Relaxed structures from a DFT study of O at the Σ19 (116)[1-10] symmetric tilt grain boundary in bcc Mo

They can include metastable forms and reference structures, such as a clean host or a free molecule. Learned potentials proposed many of the starting structures, and made any amorphous part.

A periodic cell (Mo108O), relaxed in r2SCAN with the first 14 atoms held:
109
Lattice="4.4559 6.867 0 -4.4559 6.867 0 0 0 28.1963" pbc="T T T"
Mo 1.114 2.808 0.49
Mo -1.114 4.983 0.503
Mo 1.114 9.675 0.49
Mo -1.114 11.85 0.503
Mo -3.342 7.111 1.03
Mo 1.114 7.111 1.03
Mo -1.114 2.448 1.872
Mo -1.114 9.315 1.872
Mo -1.114 6.894 26.593
Mo 3.342 6.894 26.593
Mo 1.114 4.845 27.133
Mo 1.114 11.712 27.133
Mo -1.114 2.544 27.307
Mo -1.114 9.411 27.307
Mo 1.113 4.698 2.191
Mo 1.114 11.564 2.191
Mo -1.116 6.799 2.627
Mo 3.34 6.799 2.627
Mo 1.113 2.068 3.306
Mo 1.113 8.937 3.305
Mo -1.116 4.286 3.724
Mo -1.116 11.153 3.723
Mo -3.344 6.435 4.211
Mo 1.112 6.436 4.209
Mo -1.116 1.722 4.786
Mo -1.116 8.589 4.787
Mo 1.112 3.907 5.257
Mo 1.111 10.774 5.258
Mo -1.117 6.075 5.741
Mo 3.339 6.076 5.741
Mo -3.345 8.226 6.289
Mo 1.111 8.226 6.285
Mo -1.117 3.53 6.789
Mo -1.116 10.396 6.787
Mo -3.345 5.702 7.281
Mo 1.111 5.699 7.276
Mo -1.116 7.851 7.824
Mo 3.338 7.854 7.818
Mo 1.113 3.154 8.316
Mo 1.111 10.025 8.313
Mo -1.121 5.328 8.806
Mo 3.34 5.326 8.8
Mo -3.341 7.492 9.337
Mo 1.107 7.495 9.323
Mo -1.114 2.789 9.865
Mo -1.119 9.652 9.861
Mo 1.105 4.982 10.277
Mo 1.115 11.85 10.296
Mo 3.367 7.113 10.849
Mo -1.141 7.132 10.902
Mo 1.116 2.391 11.399
Mo 1.104 9.274 11.354
Mo -1.124 4.638 11.793
Mo -1.113 11.487 11.787
Mo 1.095 6.749 12.345
Mo -3.334 6.782 12.464
Mo -1.077 1.984 13.009
Mo -1.11 8.847 13.053
Mo 1.102 4.251 13.166
Mo 1.114 11.114 13.182
O 2.256 7.366 13.854
Mo 1.13 1.898 14.618
Mo -1.118 4.059 14.584
Mo -1.116 10.969 14.584
Mo 1.05 8.785 14.685
Mo -1.122 6.626 15.191
Mo 3.379 6.6 15.329
Mo 1.113 4.449 15.969
Mo 1.123 11.321 15.979
Mo -1.119 9.071 16.319
Mo -1.093 2.221 16.392
Mo 1.091 6.942 16.849
Mo -3.314 6.957 16.798
Mo -1.111 4.806 17.438
Mo -1.105 11.669 17.452
Mo 1.123 2.597 17.868
Mo 1.115 9.469 17.868
Mo -1.112 7.306 18.371
Mo 3.349 7.307 18.39
Mo -3.333 5.143 18.931
Mo 1.117 5.138 18.933
Mo -1.111 2.962 19.416
Mo -1.11 9.827 19.409
Mo -3.336 7.655 19.899
Mo 1.119 7.657 19.906
Mo -1.11 5.498 20.44
Mo 3.345 5.497 20.443
Mo 1.118 3.324 20.94
Mo 1.116 10.192 20.94
Mo -1.11 8.017 21.433
Mo 3.346 8.018 21.438
Mo -3.338 5.863 21.981
Mo 1.117 5.864 21.981
Mo -1.11 3.688 22.47
Mo -1.111 10.555 22.469
Mo -3.338 8.379 22.959
Mo 1.117 8.38 22.961
Mo -1.111 6.21 23.493
Mo 3.345 6.21 23.494
Mo 1.117 4.048 24.01
Mo 1.116 10.915 24.009
Mo -1.112 1.842 24.442
Mo -1.112 8.709 24.441
Mo -3.34 6.566 25.059
Mo 1.116 6.566 25.059
Mo -1.112 4.432 25.533
Mo -1.112 11.298 25.534
Mo 1.115 2.188 25.936
Mo 1.115 9.056 25.938

A periodic cell (Mo108O), relaxed in r2SCAN with the first 14 atoms held:
109
Lattice="4.4559 6.867 0 -4.4559 6.867 0 0 0 28.1963" pbc="T T T"
Mo 1.114 2.808 0.49
Mo -1.114 4.983 0.503
Mo 1.114 9.675 0.49
Mo -1.114 11.85 0.503
Mo -3.342 7.111 1.03
Mo 1.114 7.111 1.03
Mo -1.114 2.448 1.872
Mo -1.114 9.315 1.872
Mo -1.114 6.894 26.593
Mo 3.342 6.894 26.593
Mo 1.114 4.845 27.133
Mo 1.114 11.712 27.133
Mo -1.114 2.544 27.307
Mo -1.114 9.411 27.307
Mo 1.115 4.702 2.195
Mo 1.115 11.569 2.196
Mo -1.114 6.808 2.631
Mo 3.342 6.807 2.634
Mo 1.115 2.082 3.314
Mo 1.115 8.949 3.314
Mo -1.113 4.298 3.729
Mo -1.113 11.165 3.729
Mo 1.116 6.45 4.221
Mo -3.341 6.451 4.219
Mo -1.112 1.741 4.795
Mo -1.111 8.606 4.798
Mo 1.118 3.925 5.27
Mo 1.116 10.791 5.269
Mo -1.11 6.095 5.75
Mo 3.344 6.096 5.755
Mo 1.116 8.249 6.303
Mo -3.337 8.252 6.3
Mo -1.112 3.556 6.8
Mo -1.11 10.427 6.801
Mo -3.337 5.732 7.296
Mo 1.116 5.73 7.3
Mo -1.108 7.885 7.843
Mo 3.346 7.884 7.835
Mo 1.12 3.191 8.33
Mo 1.119 10.06 8.333
Mo -1.105 5.368 8.816
Mo 3.345 5.359 8.832
Mo -3.334 7.523 9.346
Mo 1.12 7.531 9.36
Mo -1.108 2.831 9.87
Mo -1.1 9.69 9.878
Mo 1.119 5.021 10.324
Mo 1.114 11.892 10.312
Mo -1.109 7.168 10.919
Mo 3.368 7.205 10.885
Mo 1.133 2.428 11.395
Mo 1.119 9.303 11.409
Mo -1.109 4.676 11.801
Mo -1.08 11.57 11.822
Mo -3.324 6.829 12.468
Mo 1.122 6.855 12.471
Mo -1.119 2.004 13.034
Mo -1.105 8.864 13.037
Mo 1.036 4.173 13.208
Mo 1.16 11.178 13.199
O 2.481 5.629 13.524
Mo 1.117 1.864 14.596
Mo -1.113 4.059 14.599
Mo 1.102 8.773 14.619
Mo -1.101 10.905 14.572
Mo -1.111 6.619 15.161
Mo 3.345 6.641 15.246
Mo 1.098 4.371 16.015
Mo 1.107 11.283 15.97
Mo -1.127 2.172 16.328
Mo -1.115 9.02 16.315
Mo -3.348 6.924 16.775
Mo 1.109 6.922 16.764
Mo -1.118 4.784 17.435
Mo -1.12 11.64 17.417
Mo 1.107 2.562 17.852
Mo 1.107 9.437 17.853
Mo -1.116 7.279 18.349
Mo 3.337 7.28 18.356
Mo 1.111 5.121 18.925
Mo 1.111 11.99 18.916
Mo -1.119 2.938 19.398
Mo -1.118 9.805 19.396
Mo -3.345 7.63 19.884
Mo 1.107 7.631 19.88
Mo -1.118 5.477 20.43
Mo 3.339 5.478 20.422
Mo 1.112 3.305 20.926
Mo 1.11 10.173 20.928
Mo -1.117 8.001 21.421
Mo 3.338 8 21.423
Mo -3.345 5.848 21.968
Mo 1.112 5.849 21.97
Mo -1.117 3.672 22.459
Mo -1.117 10.539 22.459
Mo 1.112 8.366 22.949
Mo -3.344 8.365 22.95
Mo -1.116 6.2 23.483
Mo 3.34 6.199 23.482
Mo 1.112 4.039 24.002
Mo 1.113 10.905 24.003
Mo -1.115 1.834 24.435
Mo -1.115 8.702 24.434
Mo -3.342 6.561 25.052
Mo 1.113 6.561 25.052
Mo -1.114 4.426 25.528
Mo -1.114 11.294 25.527
Mo 1.114 2.183 25.933
Mo 1.113 9.051 25.933

A periodic cell (Mo108O), relaxed in r2SCAN with the first 14 atoms held:
109
Lattice="4.4559 6.867 0 -4.4559 6.867 0 0 0 28.1963" pbc="T T T"
Mo 1.114 2.808 0.49
Mo -1.114 4.983 0.503
Mo 1.114 9.675 0.49
Mo -1.114 11.85 0.503
Mo -3.342 7.111 1.03
Mo 1.114 7.111 1.03
Mo -1.114 2.448 1.872
Mo -1.114 9.315 1.872
Mo -1.114 6.894 26.593
Mo 3.342 6.894 26.593
Mo 1.114 4.845 27.133
Mo 1.114 11.712 27.133
Mo -1.114 2.544 27.307
Mo -1.114 9.411 27.307
Mo 1.113 4.686 2.197
Mo 1.113 11.554 2.197
Mo -1.115 6.787 2.632
Mo 3.34 6.787 2.631
Mo 1.113 2.047 3.308
Mo 1.113 8.915 3.308
Mo -1.115 4.262 3.73
Mo -1.116 11.129 3.731
Mo -3.344 6.407 4.22
Mo 1.111 6.408 4.218
Mo -1.116 8.553 4.792
Mo 3.341 8.552 4.793
Mo 1.112 3.867 5.266
Mo 1.113 10.733 5.266
Mo 3.341 6.033 5.748
Mo -1.116 6.033 5.75
Mo -3.345 8.175 6.298
Mo 1.112 8.177 6.298
Mo -1.116 3.476 6.795
Mo -1.115 10.342 6.798
Mo -3.344 5.644 7.294
Mo 1.111 5.644 7.287
Mo -1.117 7.784 7.838
Mo 3.337 7.786 7.842
Mo 1.109 3.089 8.325
Mo 1.111 9.955 8.323
Mo -1.117 5.266 8.811
Mo 3.34 5.265 8.799
Mo -3.345 7.413 9.36
Mo 1.113 7.412 9.356
Mo -1.114 2.701 9.867
Mo -1.122 9.559 9.866
Mo 1.112 4.912 10.291
Mo 1.11 11.763 10.307
Mo -1.125 7.034 10.938
Mo 3.344 7.03 10.945
Mo 1.101 2.281 11.398
Mo 1.119 9.121 11.385
Mo -1.131 11.338 11.714
Mo -1.114 4.528 11.766
Mo -3.355 6.712 12.476
Mo 1.123 6.704 12.517
Mo -1.117 1.954 13.079
Mo 1.121 4.15 13.14
Mo -1.115 8.785 13.088
Mo 1.142 10.955 13.14
O 0.254 12.485 14.207
Mo -1.071 4.23 14.544
Mo -1.171 10.99 14.522
Mo 1.121 8.826 14.644
Mo 1.112 1.973 14.657
Mo -1.089 6.761 15.223
Mo 3.329 6.808 15.243
Mo 1.121 4.582 15.94
Mo 1.146 11.489 15.905
Mo -1.113 2.341 16.314
Mo -1.094 9.203 16.31
Mo -3.313 7.113 16.823
Mo 1.11 7.074 16.79
Mo -1.117 4.92 17.414
Mo -1.109 11.786 17.401
Mo 1.123 9.579 17.838
Mo 1.122 2.719 17.85
Mo -1.108 7.405 18.363
Mo 3.346 7.416 18.355
Mo -3.34 5.234 18.889
Mo 1.122 5.243 18.911
Mo -1.109 3.06 19.388
Mo -1.108 9.923 19.388
Mo -3.338 7.745 19.886
Mo 1.119 7.747 19.878
Mo -1.109 5.582 20.42
Mo 3.344 5.58 20.417
Mo 1.116 3.401 20.924
Mo 1.118 10.272 20.921
Mo -1.109 8.092 21.419
Mo 3.342 8.089 21.418
Mo -3.339 5.928 21.961
Mo 1.117 5.927 21.967
Mo -1.112 3.746 22.453
Mo -1.11 10.614 22.452
Mo -3.339 8.435 22.947
Mo 1.117 8.433 22.944
Mo -1.112 6.258 23.483
Mo 3.345 6.258 23.481
Mo 1.116 4.09 24
Mo 1.116 10.957 24
Mo -1.112 1.881 24.43
Mo -1.112 8.749 24.431
Mo -3.34 6.593 25.053
Mo 1.115 6.593 25.054
Mo -1.112 4.453 25.528
Mo -1.112 11.321 25.528
Mo 1.114 2.21 25.93
Mo 1.114 9.076 25.928

A periodic cell (Mo108O), relaxed in r2SCAN with the first 14 atoms held:
109
Lattice="4.4559 6.867 0 -4.4559 6.867 0 0 0 28.1963" pbc="T T T"
Mo 1.114 2.808 0.49
Mo -1.114 4.983 0.503
Mo 1.114 9.675 0.49
Mo -1.114 11.85 0.503
Mo -3.342 7.111 1.03
Mo 1.114 7.111 1.03
Mo -1.114 2.448 1.872
Mo -1.114 9.315 1.872
Mo -1.114 6.894 26.593
Mo 3.342 6.894 26.593
Mo 1.114 4.845 27.133
Mo 1.114 11.712 27.133
Mo -1.114 2.544 27.307
Mo -1.114 9.411 27.307
Mo 1.115 4.705 2.198
Mo 1.115 11.572 2.198
Mo -1.114 6.813 2.631
Mo 3.343 6.812 2.634
Mo 1.115 2.092 3.318
Mo 1.114 8.958 3.317
Mo -1.113 4.309 3.728
Mo -1.113 11.176 3.729
Mo -3.341 6.464 4.223
Mo 1.115 6.463 4.223
Mo -1.112 1.757 4.798
Mo -1.112 8.623 4.798
Mo 1.117 3.943 5.274
Mo 1.116 10.81 5.275
Mo -1.111 6.116 5.752
Mo 3.345 6.115 5.755
Mo -3.339 8.271 6.309
Mo 1.118 8.271 6.309
Mo -1.11 3.583 6.797
Mo -1.11 10.45 6.8
Mo -3.338 5.756 7.302
Mo 1.116 5.755 7.305
Mo -1.11 7.916 7.837
Mo 3.346 7.914 7.836
Mo 1.12 3.222 8.338
Mo 1.116 10.089 8.339
Mo -1.109 5.398 8.818
Mo 3.346 5.401 8.832
Mo -3.332 7.561 9.373
Mo 1.117 7.559 9.373
Mo -1.107 2.869 9.861
Mo -1.108 9.728 9.875
Mo 1.119 5.057 10.335
Mo 1.114 11.925 10.323
Mo -1.112 7.209 10.91
Mo 3.345 7.214 10.914
Mo 1.134 2.49 11.409
Mo 1.11 9.353 11.411
Mo -1.107 4.735 11.812
Mo -1.109 11.571 11.832
Mo -3.341 6.874 12.495
Mo 1.119 6.881 12.496
Mo -1.103 2.128 12.929
Mo -1.112 8.917 13.02
Mo 1.14 4.359 13.247
Mo 1.114 11.204 13.209
Mo 3.319 6.623 14.007
Mo 1.129 1.906 14.625
Mo -1.1 4.052 14.586
Mo 1.121 8.746 14.642
Mo -1.113 10.905 14.665
Mo -1.118 6.607 15.097
O -0.271 12.535 15.726
Mo 1.06 4.381 16.015
Mo 1.216 11.118 16.012
Mo -1.106 2.053 16.237
Mo -1.12 8.975 16.301
Mo -3.346 6.894 16.769
Mo 1.091 6.894 16.768
Mo -1.112 4.731 17.437
Mo -1.148 11.65 17.426
Mo 1.1 2.519 17.847
Mo 1.11 9.387 17.864
Mo -1.121 7.245 18.326
Mo 3.315 7.282 18.385
Mo 1.113 5.097 18.935
Mo 1.111 11.96 18.927
Mo -1.117 2.908 19.387
Mo -1.126 9.773 19.39
Mo -3.346 7.608 19.887
Mo 1.107 7.601 19.9
Mo 3.338 5.441 20.419
Mo -1.122 5.45 20.423
Mo 1.11 3.283 20.928
Mo 1.108 10.149 20.934
Mo -1.12 7.97 21.406
Mo 3.338 7.973 21.42
Mo -3.346 5.824 21.969
Mo 1.111 5.825 21.972
Mo -1.116 3.647 22.452
Mo -1.118 10.517 22.454
Mo -3.343 8.345 22.951
Mo 1.109 8.348 22.954
Mo -1.117 6.181 23.483
Mo 3.34 6.181 23.48
Mo 1.112 4.023 24.003
Mo 1.112 10.89 24.005
Mo -1.116 1.82 24.434
Mo -1.117 8.686 24.431
Mo -3.344 6.549 25.051
Mo 1.113 6.551 25.054
Mo -1.115 4.416 25.523
Mo -1.116 11.283 25.525
Mo 1.113 2.176 25.934
Mo 1.112 9.043 25.936

A periodic cell (Mo108O), relaxed in r2SCAN with the first 14 atoms held:
109
Lattice="4.4559 6.867 0 -4.4559 6.867 0 0 0 28.1963" pbc="T T T"
Mo 1.114 2.808 0.49
Mo -1.114 4.983 0.503
Mo 1.114 9.675 0.49
Mo -1.114 11.85 0.503
Mo -3.342 7.111 1.03
Mo 1.114 7.111 1.03
Mo -1.114 2.448 1.872
Mo -1.114 9.315 1.872
Mo -1.114 6.894 26.593
Mo 3.342 6.894 26.593
Mo 1.114 4.845 27.133
Mo 1.114 11.712 27.133
Mo -1.114 2.544 27.307
Mo -1.114 9.411 27.307
Mo 1.114 4.707 2.194
Mo 1.114 11.575 2.194
Mo -1.114 6.814 2.629
Mo 3.341 6.815 2.628
Mo 1.113 2.096 3.312
Mo 1.113 8.963 3.311
Mo -1.114 4.313 3.726
Mo -1.116 11.18 3.723
Mo -3.343 6.468 4.214
Mo 1.113 6.468 4.215
Mo -1.115 1.763 4.793
Mo -1.116 8.628 4.795
Mo 1.113 3.949 5.266
Mo 1.114 10.817 5.266
Mo -1.115 6.123 5.748
Mo 3.34 6.123 5.747
Mo -3.341 8.282 6.297
Mo 1.114 8.281 6.293
Mo -1.117 3.593 6.795
Mo -1.114 10.462 6.787
Mo -3.344 5.768 7.29
Mo 1.11 5.766 7.292
Mo -1.114 7.925 7.833
Mo 3.338 7.926 7.832
Mo 1.109 3.24 8.326
Mo 1.115 10.106 8.325
Mo -1.118 5.412 8.825
Mo 3.341 5.408 8.82
Mo -3.342 7.582 9.346
Mo 1.113 7.583 9.335
Mo -1.118 9.753 9.842
Mo -1.114 2.878 9.871
Mo 1.112 5.073 10.322
Mo 1.114 11.941 10.319
Mo -1.119 7.234 10.908
Mo 3.354 7.225 10.899
Mo 1.102 2.506 11.395
Mo 1.121 9.387 11.388
Mo -1.124 4.751 11.84
Mo -1.122 11.606 11.825
Mo -3.382 6.891 12.411
Mo 1.15 6.897 12.415
Mo -1.094 8.996 12.853
Mo -1.131 2.099 12.98
Mo 1.113 4.378 13.235
Mo 1.082 11.27 13.229
Mo 1.007 1.901 14.571
Mo -1.167 4.045 14.628
Mo 1.117 8.719 14.567
Mo -1.126 10.818 14.612
Mo -0.358 6.541 14.666
Mo 3.228 6.511 15.02
O -2.099 7.39 15.235
Mo 1.118 4.327 16.01
Mo 1.063 11.202 16.023
Mo -1.11 2.088 16.291
Mo -1.122 8.893 16.349
Mo -3.338 6.852 16.81
Mo 1.153 6.865 16.828
Mo -1.118 4.728 17.434
Mo -1.118 11.589 17.436
Mo 1.109 2.5 17.886
Mo 1.116 9.382 17.864
Mo 3.343 7.228 18.348
Mo -1.09 7.212 18.421
Mo 1.122 5.06 18.943
Mo 1.113 11.946 18.938
Mo -1.116 2.891 19.396
Mo -1.108 9.757 19.398
Mo -3.346 7.589 19.902
Mo 1.123 7.594 19.917
Mo -1.112 5.429 20.439
Mo 3.343 5.429 20.428
Mo 1.113 3.266 20.943
Mo 1.118 10.133 20.939
Mo -1.112 7.961 21.431
Mo 3.343 7.956 21.423
Mo -3.34 5.81 21.98
Mo 1.113 5.81 21.98
Mo -1.113 3.637 22.463
Mo -1.112 10.506 22.463
Mo -3.341 8.334 22.958
Mo 1.116 8.337 22.962
Mo -1.111 6.174 23.489
Mo 3.343 6.174 23.488
Mo 1.116 4.016 24.01
Mo 1.114 10.884 24.01
Mo -1.112 1.814 24.438
Mo -1.114 8.68 24.44
Mo -3.342 6.545 25.057
Mo 1.116 6.545 25.057
Mo -1.113 4.412 25.528
Mo -1.112 11.279 25.528
Mo 1.114 2.17 25.938
Mo 1.115 9.039 25.939

A periodic cell (Mo108O), relaxed in r2SCAN with the first 14 atoms held:
109
Lattice="4.4559 6.867 0 -4.4559 6.867 0 0 0 28.1963" pbc="T T T"
Mo 1.114 2.808 0.49
Mo -1.114 4.983 0.503
Mo 1.114 9.675 0.49
Mo -1.114 11.85 0.503
Mo -3.342 7.111 1.03
Mo 1.114 7.111 1.03
Mo -1.114 2.448 1.872
Mo -1.114 9.315 1.872
Mo -1.114 6.894 26.593
Mo 3.342 6.894 26.593
Mo 1.114 4.845 27.133
Mo 1.114 11.712 27.133
Mo -1.114 2.544 27.307
Mo -1.114 9.411 27.307
Mo 1.114 4.702 2.199
Mo 1.115 11.57 2.2
Mo -1.113 6.809 2.637
Mo 3.341 6.808 2.637
Mo 1.114 2.084 3.316
Mo 1.114 8.953 3.317
Mo -1.113 4.3 3.733
Mo -1.114 11.167 3.733
Mo -3.342 6.453 4.224
Mo 1.114 6.453 4.224
Mo -1.112 1.744 4.802
Mo -1.113 8.61 4.802
Mo 1.115 3.929 5.277
Mo 1.115 10.795 5.277
Mo -1.113 6.101 5.76
Mo 3.343 6.101 5.76
Mo -3.34 8.258 6.307
Mo 1.115 8.255 6.31
Mo -1.115 3.566 6.806
Mo -1.11 10.433 6.806
Mo -3.341 5.741 7.307
Mo 1.115 5.735 7.307
Mo -1.11 7.892 7.849
Mo 3.341 7.892 7.849
Mo 1.116 3.195 8.343
Mo 1.116 10.071 8.343
Mo -1.108 5.374 8.836
Mo 3.34 5.374 8.836
Mo -3.339 7.536 9.36
Mo 1.117 7.544 9.364
Mo -1.116 2.838 9.882
Mo -1.106 9.705 9.881
Mo 1.116 5.042 10.327
Mo 1.116 11.918 10.326
Mo -1.105 7.187 10.933
Mo 3.338 7.187 10.932
Mo 1.117 2.442 11.42
Mo 1.117 9.328 11.431
Mo -1.109 4.698 11.826
Mo -1.114 11.565 11.826
Mo -3.34 6.853 12.498
Mo 1.118 6.852 12.496
Mo -1.115 2.047 12.983
Mo -1.11 8.914 12.983
Mo 1.115 4.247 13.187
Mo 1.116 11.242 13.218
Mo 1.117 1.837 14.61
Mo -1.107 4.026 14.591
Mo 1.117 8.827 14.611
Mo -1.117 10.893 14.591
O 1.115 6.781 14.666
Mo -1.062 6.584 15.047
Mo 3.299 6.584 15.051
Mo 1.115 4.335 16.004
Mo 1.115 11.309 15.979
Mo -1.12 2.155 16.323
Mo -1.106 9.021 16.323
Mo -3.342 6.917 16.726
Mo 1.115 6.927 16.817
Mo -1.112 4.778 17.419
Mo -1.114 11.645 17.419
Mo 1.115 2.559 17.832
Mo 1.115 9.429 17.838
Mo -1.122 7.276 18.326
Mo 3.351 7.275 18.326
Mo 1.115 5.125 18.915
Mo 1.116 11.991 18.913
Mo -1.113 2.93 19.39
Mo -1.112 9.798 19.39
Mo -3.341 7.624 19.887
Mo 1.115 7.631 19.89
Mo -1.111 5.47 20.414
Mo 3.341 5.47 20.414
Mo 1.115 3.295 20.921
Mo 1.115 10.173 20.922
Mo -1.113 7.993 21.408
Mo 3.342 7.993 21.408
Mo -3.341 5.845 21.961
Mo 1.115 5.84 21.964
Mo -1.115 3.668 22.453
Mo -1.112 10.535 22.453
Mo -3.341 8.363 22.946
Mo 1.115 8.361 22.947
Mo -1.113 6.197 23.477
Mo 3.344 6.196 23.477
Mo 1.115 4.037 24
Mo 1.115 10.902 23.999
Mo -1.113 1.831 24.43
Mo -1.113 8.698 24.429
Mo 1.115 6.559 25.049
Mo -3.341 6.559 25.051
Mo -1.112 4.425 25.524
Mo -1.114 11.292 25.525
Mo 1.115 2.182 25.932
Mo 1.114 9.05 25.932

A periodic cell (Mo108O), relaxed in r2SCAN with the first 14 atoms held:
109
Lattice="4.4559 6.867 0 -4.4559 6.867 0 0 0 28.1963" pbc="T T T"
Mo 1.114 2.808 0.49
Mo -1.114 4.983 0.503
Mo 1.114 9.675 0.49
Mo -1.114 11.85 0.503
Mo -3.342 7.111 1.03
Mo 1.114 7.111 1.03
Mo -1.114 2.448 1.872
Mo -1.114 9.315 1.872
Mo -1.114 6.894 26.593
Mo 3.342 6.894 26.593
Mo 1.114 4.845 27.133
Mo 1.114 11.712 27.133
Mo -1.114 2.544 27.307
Mo -1.114 9.411 27.307
Mo 1.113 4.679 2.199
Mo 1.113 11.546 2.201
Mo -1.115 6.78 2.625
Mo 3.34 6.779 2.629
Mo 1.112 2.035 3.31
Mo 1.113 8.902 3.307
Mo -1.117 4.248 3.73
Mo -1.116 11.118 3.729
Mo -3.345 6.392 4.219
Mo 1.111 6.392 4.221
Mo -1.118 8.535 4.788
Mo 3.342 8.532 4.789
Mo 1.111 3.845 5.269
Mo 1.113 10.709 5.27
Mo -1.117 6.011 5.745
Mo 3.339 6.01 5.747
Mo -3.346 8.145 6.311
Mo 1.113 8.148 6.297
Mo -1.117 3.453 6.796
Mo -1.119 10.319 6.787
Mo -3.348 5.616 7.292
Mo 1.111 5.607 7.297
Mo -1.119 7.756 7.819
Mo 3.339 7.761 7.834
Mo 1.104 3.055 8.328
Mo 1.113 9.926 8.331
Mo -1.113 5.24 8.788
Mo 3.339 5.235 8.795
Mo 1.091 7.414 9.325
Mo -3.348 7.375 9.375
Mo -1.114 9.514 9.848
Mo -1.126 2.648 9.873
Mo 1.08 4.902 10.295
Mo 1.122 11.721 10.289
Mo -1.128 7.003 10.934
Mo 3.333 6.992 10.945
Mo 1.108 2.195 11.398
Mo 1.13 9.027 11.47
Mo -1.162 4.491 11.721
Mo -0.995 11.216 11.714
O 1.963 5.744 11.996
Mo -3.346 6.684 12.579
Mo 1.128 4.068 13.049
Mo -1.111 1.949 13.081
Mo -1.087 8.783 13.054
Mo 1.133 10.998 13.151
Mo 1.068 6.626 13.718
Mo -1.073 4.3 14.489
Mo -1.123 11.155 14.524
Mo 1.12 2.009 14.67
Mo 1.127 8.973 14.773
Mo -1.119 6.829 15.211
Mo 3.343 6.825 15.219
Mo 1.12 4.633 15.898
Mo 1.118 11.525 15.93
Mo -1.092 2.411 16.311
Mo -1.122 9.274 16.307
Mo -3.342 7.128 16.806
Mo 1.114 7.138 16.8
Mo -1.107 4.965 17.393
Mo -1.117 11.833 17.406
Mo 1.119 2.761 17.844
Mo 1.12 9.636 17.862
Mo -1.113 7.454 18.341
Mo 3.35 7.456 18.343
Mo -3.338 5.281 18.91
Mo 1.118 5.285 18.893
Mo -1.109 3.099 19.385
Mo -1.112 9.965 19.384
Mo -3.339 7.786 19.888
Mo 1.118 7.785 19.889
Mo -1.112 5.615 20.415
Mo 3.345 5.615 20.418
Mo 1.117 3.436 20.924
Mo 1.117 10.305 20.928
Mo -1.111 8.119 21.413
Mo 3.344 8.119 21.414
Mo -3.339 5.956 21.966
Mo 1.117 5.955 21.963
Mo -1.113 10.64 22.449
Mo -1.111 3.773 22.45
Mo -3.34 8.458 22.947
Mo 1.116 8.459 22.947
Mo -1.112 6.278 23.481
Mo 3.343 6.279 23.482
Mo 1.116 4.109 24.001
Mo 1.116 10.976 24.002
Mo -1.112 1.897 24.429
Mo -1.113 8.764 24.428
Mo -3.341 6.605 25.057
Mo 1.115 6.605 25.055
Mo -1.113 4.462 25.527
Mo -1.113 11.328 25.527
Mo 1.114 2.219 25.931
Mo 1.114 9.085 25.931

A periodic cell (Mo108O), relaxed in r2SCAN with the first 14 atoms held:
109
Lattice="4.4559 6.867 0 -4.4559 6.867 0 0 0 28.1963" pbc="T T T"
Mo 1.114 2.808 0.49
Mo -1.114 4.983 0.503
Mo 1.114 9.675 0.49
Mo -1.114 11.85 0.503
Mo -3.342 7.111 1.03
Mo 1.114 7.111 1.03
Mo -1.114 2.448 1.872
Mo -1.114 9.315 1.872
Mo -1.114 6.894 26.593
Mo 3.342 6.894 26.593
Mo 1.114 4.845 27.133
Mo 1.114 11.712 27.133
Mo -1.114 2.544 27.307
Mo -1.114 9.411 27.307
Mo 1.115 4.695 2.2
Mo 1.114 11.562 2.2
Mo -1.114 6.798 2.633
Mo 3.341 6.797 2.635
Mo 1.114 2.066 3.315
Mo 1.113 8.933 3.315
Mo -1.114 4.282 3.733
Mo -1.114 11.149 3.733
Mo -3.342 6.431 4.224
Mo 1.113 6.431 4.224
Mo -1.114 1.716 4.796
Mo -1.113 8.584 4.798
Mo 1.113 3.9 5.273
Mo 1.116 10.766 5.273
Mo -1.114 6.068 5.759
Mo 3.342 6.065 5.755
Mo -3.342 8.216 6.311
Mo 1.114 8.216 6.311
Mo -1.114 3.526 6.803
Mo -1.114 10.384 6.804
Mo -3.342 5.69 7.303
Mo 1.114 5.689 7.303
Mo -1.113 7.838 7.835
Mo 3.342 7.845 7.83
Mo 1.115 3.146 8.336
Mo 1.113 10.012 8.335
Mo -1.114 5.328 8.823
Mo 3.342 5.326 8.818
Mo -3.333 7.481 9.375
Mo 1.107 7.481 9.376
Mo -1.113 2.778 9.885
Mo -1.113 9.635 9.896
Mo 1.114 4.977 10.316
Mo 1.116 11.844 10.316
Mo 3.343 7.121 10.856
Mo -1.112 7.105 10.966
Mo 1.107 2.361 11.4
Mo 1.123 9.229 11.401
Mo -1.114 4.648 11.813
Mo -1.114 11.4 11.774
Mo -3.405 6.757 12.578
Mo 1.176 6.756 12.577
Mo -1.115 2.054 13.021
O 3.342 6.852 13.001
Mo -1.114 8.798 13.06
Mo 1.109 4.202 13.183
Mo 1.118 11.069 13.182
Mo -1.113 4.157 14.592
Mo -1.113 10.952 14.577
Mo 1.126 1.953 14.686
Mo 1.104 8.822 14.686
Mo -1.114 6.696 15.162
Mo 3.339 6.699 15.155
Mo 1.119 4.505 15.956
Mo 1.109 11.372 15.955
Mo -1.114 2.238 16.287
Mo -1.114 9.102 16.306
Mo -3.341 7 16.762
Mo 1.113 6.999 16.762
Mo -1.114 4.855 17.421
Mo -1.114 11.715 17.413
Mo 1.111 2.633 17.847
Mo 1.117 9.5 17.847
Mo -1.114 7.34 18.349
Mo 3.341 7.342 18.349
Mo -3.344 5.175 18.908
Mo 1.116 5.175 18.908
Mo -1.114 2.991 19.381
Mo -1.114 9.853 19.383
Mo -3.343 7.682 19.875
Mo 1.116 7.682 19.875
Mo -1.114 5.525 20.415
Mo 3.342 5.52 20.414
Mo 1.113 3.349 20.923
Mo 1.115 10.216 20.923
Mo -1.114 8.039 21.415
Mo 3.342 8.038 21.414
Mo -3.342 5.882 21.963
Mo 1.114 5.882 21.963
Mo -1.114 3.703 22.449
Mo -1.114 10.571 22.45
Mo -3.341 8.394 22.944
Mo 1.114 8.394 22.945
Mo -1.113 6.224 23.479
Mo 3.342 6.224 23.478
Mo 1.115 4.06 23.999
Mo 1.114 10.928 23.999
Mo -1.114 1.854 24.431
Mo -1.114 8.719 24.431
Mo -3.342 6.574 25.05
Mo 1.115 6.574 25.05
Mo -1.113 4.437 25.525
Mo -1.113 11.303 25.525
Mo 1.113 2.194 25.93
Mo 1.114 9.061 25.93
